Relaxed structures: CoTeI

One point defect at a time was put into CoTeI: I-on-Te antisite; I vacancy. The perfect cell has 24 atoms. Its lattice was held, and the atoms relaxed.

CoTeI (Pmmn), relaxed in rVV10:
{"group": "Pmmn", "origin": 2, "cell": {"a": 3.842, "b": 5.167, "c": 8.171}, "sites": [["Co", "2a", 0.25, 0.25, 0.8601], ["I", "2b", 0.25, 0.75, 0.3595], ["Te", "2b", 0.25, 0.75, 0.9308]]}

A neutral I-on-Te antisite in CoTeI (Pmmn), 24-atom cell, spin-polarized, relaxed in r2SCAN+rVV10:
{"group": "Fmm2", "cell": {"a": 10.102, "b": 15.085, "c": 16.573}, "sites": [["Co", "8b", 0.25, 0.25, 0.1824], ["Co", "8c", 0, 0.125, 0.8176], ["Co", "8c", 0, 0.1253, 0.3193], ["Co", "8d", 0.2445, 0, 0.1822], ["I", "4a", 0, 0, 0.4269], ["I", "4a", 0, 0, 0.7089], ["I", "4a", 0, 0, 0.9256], ["I", "8c", 0, 0.2478, 0.9239], ["I", "16e", 0.2465, 0.1255, 0.0745], ["Te", "4a", 0, 0, 0.2179], ["Te", "8c", 0, 0.2496, 0.2163], ["Te", "16e", 0.2471, 0.1254, 0.2849]]}

A neutral I-on-Te antisite in CoTeI (Pmmn), 24-atom cell, spin-polarized, relaxed in rVV10:
{"group": "Fmm2", "cell": {"a": 10.333, "b": 15.367, "c": 16.343}, "sites": [["Co", "8b", 0.25, 0.25, 0.1812], ["Co", "8c", 0, 0.1252, 0.8184], ["Co", "8c", 0, 0.1254, 0.321], ["Co", "8d", 0.2433, 0, 0.1811], ["I", "4a", 0, 0, 0.4314], ["I", "4a", 0, 0, 0.7075], ["I", "4a", 0, 0, 0.9292], ["I", "8c", 0, 0.2472, 0.9276], ["I", "16e", 0.2469, 0.1254, 0.0704], ["Te", "4a", 0, 0, 0.2171], ["Te", "8c", 0, 0.2497, 0.2148], ["Te", "16e", 0.2474, 0.1253, 0.2862]]}

A neutral I vacancy in CoTeI (Pmmn), 24-atom cell, relaxed in r2SCAN+rVV10:
{"group": "Fmm2", "cell": {"a": 10.102, "b": 15.085, "c": 16.573}, "sites": [["Co", "8b", 0.25, 0.25, 0.1834], ["Co", "8c", 0, 0.126, 0.8162], ["Co", "8c", 0, 0.1304, 0.3128], ["Co", "8d", 0.2486, 0, 0.6828], ["I", "4a", 0, 0, 0.9251], ["I", "8c", 0, 0.2459, 0.4236], ["I", "16e", 0.2487, 0.1247, 0.5757], ["Te", "4a", 0, 0, 0.2183], ["Te", "4a", 0, 0, 0.7161], ["Te", "8c", 0, 0.2467, 0.7129], ["Te", "16e", 0.2483, 0.1237, 0.2861]]}

A neutral I vacancy in CoTeI (Pmmn), 24-atom cell, relaxed in rVV10:
{"group": "Fmm2", "cell": {"a": 10.333, "b": 15.367, "c": 16.343}, "sites": [["Co", "8b", 0.25, 0.25, 0.1818], ["Co", "8c", 0, 0.1264, 0.8181], ["Co", "8c", 0, 0.1309, 0.315], ["Co", "8d", 0.2487, 0, 0.6809], ["I", "4a", 0, 0, 0.9301], ["I", "8c", 0, 0.246, 0.4286], ["I", "16e", 0.2486, 0.1244, 0.5711], ["Te", "4a", 0, 0, 0.2192], ["Te", "4a", 0, 0, 0.7156], ["Te", "8c", 0, 0.246, 0.7113], ["Te", "16e", 0.2479, 0.1236, 0.2874]]}
